Relaxed structures: Pbcn Mo2C(010) on Im-3m W(110)

3 cells of Mo2C(010) on 10 of W(110), with [10-1] along [3-31]; the film is strained by −0.9% and −3.4% in the plane and +2.6% along its normal. The learned potential PET-MAD placed the film on the substrate, for up to three pairs of terminations. DFT then relaxed up to 6 Å on each side of the interface, with the rest of the substrate held and the rest of the film rigid, and the same atoms of each slab alone.

The interface (24 C, 48 Mo and 60 W atoms), relaxed in r2SCAN+rVV10:
132
Lattice="-4.5594 5.1584 0 -9.1188 -5.1584 0 0 0 38.4" pbc="T T F"
W -8.206 -3.866 7.141
W -11.854 -1.287 7.141
W -9.118 -1.287 7.141
W -6.382 -1.287 7.141
W -3.647 -1.287 7.141
W -10.03 1.292 7.141
W -7.294 1.292 7.141
W -4.559 1.292 7.141
W -1.823 1.292 7.141
W -5.47 3.871 7.141
W -9.118 -5.157 9.292
W -10.03 -2.578 9.292
W -7.294 -2.578 9.292
W -4.558 -2.578 9.292
W -10.941 0.001 9.292
W -8.206 0.001 9.292
W -5.47 0.001 9.292
W -2.734 0.001 9.292
W -6.382 2.58 9.292
W -3.646 2.58 9.292
W -8.207 -3.869 11.52
W -11.854 -1.29 11.52
W -9.119 -1.29 11.52
W -6.383 -1.29 11.52
W -3.647 -1.29 11.52
W -10.031 1.29 11.52
W -7.295 1.29 11.52
W -4.559 1.29 11.52
W -1.824 1.29 11.52
W -5.471 3.869 11.52
W -10.941 0 13.75
W -3.645 2.573 13.75
W -10.03 -2.576 13.751
W -7.291 -2.582 13.751
W -4.56 -2.573 13.75
W -8.205 0.001 13.76
W -5.468 -0.004 13.757
W -2.737 0.003 13.757
W -6.381 2.579 13.76
W -4.558 5.158 13.759
W -8.214 -3.851 15.977
W -11.848 -1.307 15.976
W -9.104 -1.306 15.975
W -6.39 -1.307 16.001
W -3.635 -1.295 15.995
W -10.03 1.31 15.98
W -7.289 1.298 15.978
W -4.566 1.294 15.997
W -1.809 1.308 15.997
W -5.472 3.859 15.978
W -10.935 0.003 18.102
W -13.65 -0.01 18.16
W -8.222 0.004 18.161
W -5.482 -0.035 18.164
W -2.714 0.043 18.163
W -9.102 2.571 18.237
W -3.649 2.591 18.237
W -10.031 -2.529 18.339
W -6.382 2.582 18.288
W -7.284 -2.628 18.355
C -11.068 -2.711 20.197
C -6.165 -2.437 20.179
Mo -11.986 -0.914 20.35
Mo -9.818 0.906 20.353
Mo -5.094 1.057 20.441
C -6.327 2.592 20.396
Mo -2.958 -0.993 20.476
Mo -7.272 -0.721 20.468
Mo -0.811 0.76 20.481
Mo -7.452 -3.417 21.882
Mo -9.757 -1.717 21.894
C -13.146 0.001 21.872
C -8.618 0.027 21.86
Mo -5.242 -1.665 21.995
C -4.051 0.017 21.972
Mo -7.421 1.714 22.041
Mo -2.842 1.692 22.017
Mo -5.227 3.474 22.041
C -8.601 -2.565 23.419
Mo -7.461 -0.866 23.449
Mo -11.984 -0.85 23.417
Mo -9.78 0.878 23.412
Mo -9.745 -4.265 23.46
Mo -2.884 -0.865 23.492
Mo -5.206 0.894 23.489
C -8.63 2.586 23.472
C -4.021 2.6 23.48
Mo -7.474 -3.435 24.998
Mo -9.731 -1.696 24.997
Mo -5.176 -1.688 25.026
C -10.881 0.015 25.011
C -6.341 0.012 25.026
C -1.75 0.015 25.028
Mo -7.496 1.721 25.033
Mo -2.916 1.716 25.035
Mo -5.152 3.466 25.035
Mo -9.721 -4.274 26.537
C -10.883 -2.565 26.546
C -6.323 -2.565 26.546
Mo -12.045 -0.856 26.536
Mo -7.485 -0.856 26.536
Mo -2.926 -0.856 26.536
Mo -9.721 0.884 26.537
Mo -5.161 0.884 26.537
C -6.323 2.594 26.546
Mo -7.447 -3.442 28.109
Mo -9.761 -1.689 28.11
Mo -5.202 -1.689 28.11
C -13.163 0.014 28.094
C -8.604 0.014 28.094
C -4.045 0.014 28.094
Mo -7.447 1.717 28.109
Mo -2.888 1.717 28.109
Mo -5.202 3.469 28.11
Mo -9.776 -4.277 29.614
Mo -11.987 -0.859 29.609
Mo -7.428 -0.859 29.609
Mo -2.869 -0.859 29.609
Mo -9.776 0.881 29.614
Mo -5.217 0.881 29.614
C -8.604 -2.566 29.65
C -8.604 2.592 29.65
C -4.044 2.592 29.65
Mo -7.3 -3.445 31.02
Mo -9.916 -1.69 31.019
Mo -5.357 -1.69 31.019
Mo -7.3 1.713 31.02
Mo -2.74 1.713 31.02
Mo -5.357 3.468 31.019
C -10.886 0.013 31.278
C -6.326 0.013 31.278
C -1.767 0.013 31.278

The strained slab of Pbcn Mo2C(010) alone (24 C and 48 Mo atoms), relaxed in r2SCAN+rVV10:
72
Lattice="-4.5594 5.1584 0 -9.1188 -5.1584 0 0 0 24" pbc="T T F"
C -10.86 -2.567 6.495
C -6.3 -2.567 6.495
C -6.3 2.591 6.495
Mo -11.793 -0.845 6.715
Mo -7.233 -0.845 6.715
Mo -2.674 -0.845 6.715
Mo -9.927 0.87 6.715
Mo -5.367 0.87 6.715
Mo -0.808 0.87 6.715
C -13.139 0.012 8.075
C -8.58 0.012 8.075
C -4.021 0.012 8.075
Mo -7.393 -3.451 8.217
Mo -9.765 -1.683 8.216
Mo -5.206 -1.683 8.216
Mo -7.393 1.707 8.217
Mo -2.834 1.707 8.217
Mo -5.206 3.475 8.216
Mo -9.759 -4.271 9.642
Mo -11.96 -0.862 9.642
Mo -7.4 -0.862 9.642
Mo -2.841 -0.862 9.642
Mo -9.759 0.887 9.642
Mo -5.2 0.887 9.642
C -8.579 -2.567 9.696
C -8.579 2.591 9.696
C -4.02 2.591 9.696
Mo -7.464 -3.443 11.244
Mo -9.696 -1.692 11.244
Mo -5.136 -1.692 11.244
C -10.859 0.012 11.234
C -6.3 0.012 11.234
C -1.74 0.012 11.234
Mo -7.464 1.716 11.244
Mo -2.905 1.716 11.244
Mo -5.136 3.466 11.244
Mo -9.697 -4.276 12.755
C -10.859 -2.567 12.764
C -6.3 -2.567 12.764
Mo -12.021 -0.858 12.755
Mo -7.462 -0.858 12.755
Mo -2.902 -0.858 12.755
Mo -9.697 0.882 12.755
Mo -5.138 0.882 12.755
C -6.3 2.591 12.764
Mo -7.424 -3.444 14.327
Mo -9.738 -1.691 14.328
Mo -5.179 -1.691 14.328
C -13.14 0.011 14.312
C -8.58 0.011 14.312
C -4.021 0.011 14.312
Mo -7.424 1.715 14.327
Mo -2.864 1.715 14.327
Mo -5.179 3.467 14.328
Mo -9.752 -4.279 15.833
Mo -11.964 -0.861 15.828
Mo -7.404 -0.861 15.828
Mo -2.845 -0.861 15.828
Mo -9.752 0.879 15.833
Mo -5.193 0.879 15.833
C -8.58 -2.569 15.868
C -8.58 2.59 15.868
C -4.021 2.59 15.868
Mo -7.276 -3.448 17.238
Mo -9.893 -1.693 17.238
Mo -5.333 -1.693 17.238
Mo -7.276 1.711 17.238
Mo -2.717 1.711 17.238
Mo -5.333 3.466 17.238
C -10.862 0.011 17.496
C -6.303 0.011 17.496
C -1.743 0.011 17.496

The interface (24 C, 48 Mo and 60 W atoms), relaxed in r2SCAN+rVV10:
132
Lattice="-4.5594 5.1584 0 -9.1188 -5.1584 0 0 0 38.4" pbc="T T F"
W -8.206 -3.866 7.144
W -11.854 -1.287 7.144
W -9.118 -1.287 7.144
W -6.382 -1.287 7.144
W -3.647 -1.287 7.144
W -10.03 1.292 7.144
W -7.294 1.292 7.144
W -4.559 1.292 7.144
W -1.823 1.292 7.144
W -5.47 3.871 7.144
W -9.118 -5.157 9.294
W -10.03 -2.578 9.294
W -7.294 -2.578 9.294
W -4.558 -2.578 9.294
W -10.941 0.001 9.294
W -8.206 0.001 9.294
W -5.47 0.001 9.294
W -2.734 0.001 9.294
W -6.382 2.58 9.294
W -3.646 2.58 9.294
W -8.207 -3.869 11.523
W -11.854 -1.29 11.523
W -9.119 -1.29 11.523
W -6.383 -1.29 11.523
W -3.647 -1.29 11.523
W -10.031 1.29 11.523
W -7.295 1.29 11.523
W -4.559 1.29 11.523
W -1.824 1.29 11.523
W -5.471 3.869 11.523
W -9.118 -5.155 13.755
W -10.03 -2.58 13.763
W -7.296 -2.579 13.763
W -10.943 0 13.756
W -8.209 -0.004 13.755
W -5.473 -0.003 13.752
W -2.735 0.003 13.752
W -9.118 2.577 13.756
W -6.383 2.579 13.758
W -3.649 2.581 13.756
W -8.207 -3.892 16.001
W -11.862 -1.289 15.977
W -9.119 -1.266 16.001
W -6.38 -1.293 15.994
W -3.653 -1.27 15.98
W -10.024 1.289 15.977
W -7.291 1.272 15.984
W -4.555 1.27 15.98
W -1.828 1.293 15.994
W -5.476 3.886 15.983
W -6.384 2.58 18.107
W -7.314 -2.66 18.166
W -10.011 -2.499 18.167
W -8.161 0.04 18.241
W -9.081 2.592 18.164
W -3.687 2.565 18.164
W -4.606 5.118 18.239
W -10.943 -0.001 18.303
W -5.484 -0.033 18.296
W -2.724 0.033 18.296
C -1.728 -0.105 20.208
C -6.488 0.103 20.206
Mo -3.06 -1.702 20.445
C -10.948 0.001 20.4
Mo -5.157 1.701 20.446
Mo -9.677 -3.586 20.489
Mo -12.12 -1.627 20.503
Mo -7.659 -1.574 20.489
Mo -9.775 1.627 20.502
C -10.918 -2.621 21.844
C -6.418 -2.539 21.844
Mo -5.25 -0.838 21.85
Mo -2.968 0.837 21.85
Mo -7.542 0.883 21.915
C -6.388 2.578 21.868
Mo -5.235 4.274 21.915
Mo -9.797 -0.886 21.961
Mo -12.098 0.885 21.962
C -4.109 -0.001 23.412
Mo -9.858 -3.461 23.505
Mo -12.061 -1.725 23.469
Mo -7.478 -1.698 23.505
C -13.241 -0.012 23.469
C -8.655 0.011 23.468
Mo -9.834 1.724 23.469
Mo -5.278 1.709 23.48
Mo -7.499 3.449 23.479
Mo -5.29 -0.868 24.94
Mo -2.927 0.867 24.939
C -8.668 -2.58 24.976
Mo -9.838 -0.869 24.966
Mo -12.058 0.868 24.966
Mo -7.499 0.888 24.978
C -8.678 2.594 24.975
C -4.098 2.563 24.975
Mo -5.277 4.269 24.978
Mo -9.784 -3.448 26.538
Mo -12.111 -1.712 26.538
Mo -7.551 -1.712 26.538
C -10.948 0 26.543
C -6.389 0 26.543
C -1.829 0 26.543
Mo -9.784 1.71 26.538
Mo -5.225 1.71 26.538
Mo -7.551 3.446 26.538
C -10.947 -2.581 28.044
C -6.388 -2.581 28.044
C -6.388 2.577 28.044
Mo -9.783 -0.854 28.05
Mo -5.224 -0.854 28.05
Mo -12.113 0.85 28.051
Mo -7.553 0.85 28.051
Mo -2.994 0.85 28.051
Mo -5.224 4.304 28.05
Mo -9.881 -3.459 29.648
Mo -12.02 -1.705 29.644
Mo -7.46 -1.705 29.644
Mo -9.881 1.699 29.648
Mo -5.322 1.699 29.648
Mo -7.46 3.453 29.644
C -13.229 -0.004 29.674
C -8.67 -0.004 29.674
C -4.111 -0.004 29.674
Mo -7.455 -4.13 30.919
Mo -9.887 -1.038 30.915
Mo -5.328 -1.038 30.915
Mo -7.455 1.028 30.919
Mo -2.895 1.028 30.919
Mo -5.328 4.121 30.915
C -8.664 -2.58 31.274
C -8.664 2.578 31.274
C -4.105 2.578 31.274

The strained slab of Pbcn Mo2C(010) alone (24 C and 48 Mo atoms), relaxed in r2SCAN+rVV10:
72
Lattice="-4.5594 5.1584 0 -9.1188 -5.1584 0 0 0 25.6" pbc="T T F"
C -10.948 0.002 7.331
C -6.389 0.002 7.331
C -1.83 0.002 7.331
Mo -9.716 -3.602 7.643
Mo -12.18 -1.553 7.642
Mo -7.621 -1.553 7.642
Mo -3.061 -1.553 7.642
Mo -9.716 1.556 7.643
Mo -5.157 1.556 7.643
Mo -7.602 -4.272 8.897
C -10.948 -2.578 8.875
C -6.389 -2.578 8.875
Mo -9.735 -0.883 8.897
Mo -5.175 -0.883 8.897
Mo -7.602 0.886 8.897
Mo -3.043 0.886 8.897
C -6.389 2.581 8.875
Mo -5.175 4.275 8.897
Mo -9.859 -3.421 10.521
Mo -12.037 -1.734 10.52
Mo -7.478 -1.734 10.52
C -13.228 0.002 10.488
C -8.668 0.002 10.488
C -4.109 0.002 10.488
Mo -9.859 1.737 10.521
Mo -5.3 1.737 10.521
Mo -7.478 3.425 10.52
C -8.668 -2.577 12.006
Mo -9.827 -0.861 12.027
Mo -5.268 -0.861 12.027
Mo -12.069 0.865 12.026
Mo -7.509 0.865 12.027
Mo -2.95 0.865 12.027
C -8.668 2.581 12.006
C -4.109 2.581 12.006
Mo -5.268 4.297 12.027
Mo -9.784 -3.446 13.582
Mo -12.111 -1.709 13.582
Mo -7.552 -1.709 13.582
C -10.949 0.002 13.587
C -6.389 0.002 13.587
C -1.83 0.002 13.587
Mo -9.784 1.713 13.582
Mo -5.225 1.713 13.582
Mo -7.552 3.449 13.582
C -10.948 -2.579 15.087
C -6.389 -2.579 15.087
Mo -9.784 -0.852 15.094
Mo -5.224 -0.852 15.094
Mo -12.113 0.852 15.094
Mo -7.554 0.852 15.094
Mo -2.994 0.852 15.094
C -6.389 2.58 15.087
Mo -5.224 4.307 15.094
Mo -9.882 -3.457 16.692
Mo -12.02 -1.703 16.688
Mo -7.461 -1.703 16.688
C -13.23 -0.001 16.717
C -8.671 -0.001 16.717
C -4.111 -0.001 16.717
Mo -9.882 1.702 16.692
Mo -5.322 1.702 16.692
Mo -7.461 3.456 16.688
Mo -7.455 -4.127 17.962
Mo -9.888 -1.035 17.959
Mo -5.328 -1.035 17.959
Mo -7.455 1.031 17.962
Mo -2.896 1.031 17.962
Mo -5.328 4.123 17.959
C -8.665 -2.578 18.317
C -8.665 2.581 18.317
C -4.105 2.581 18.317
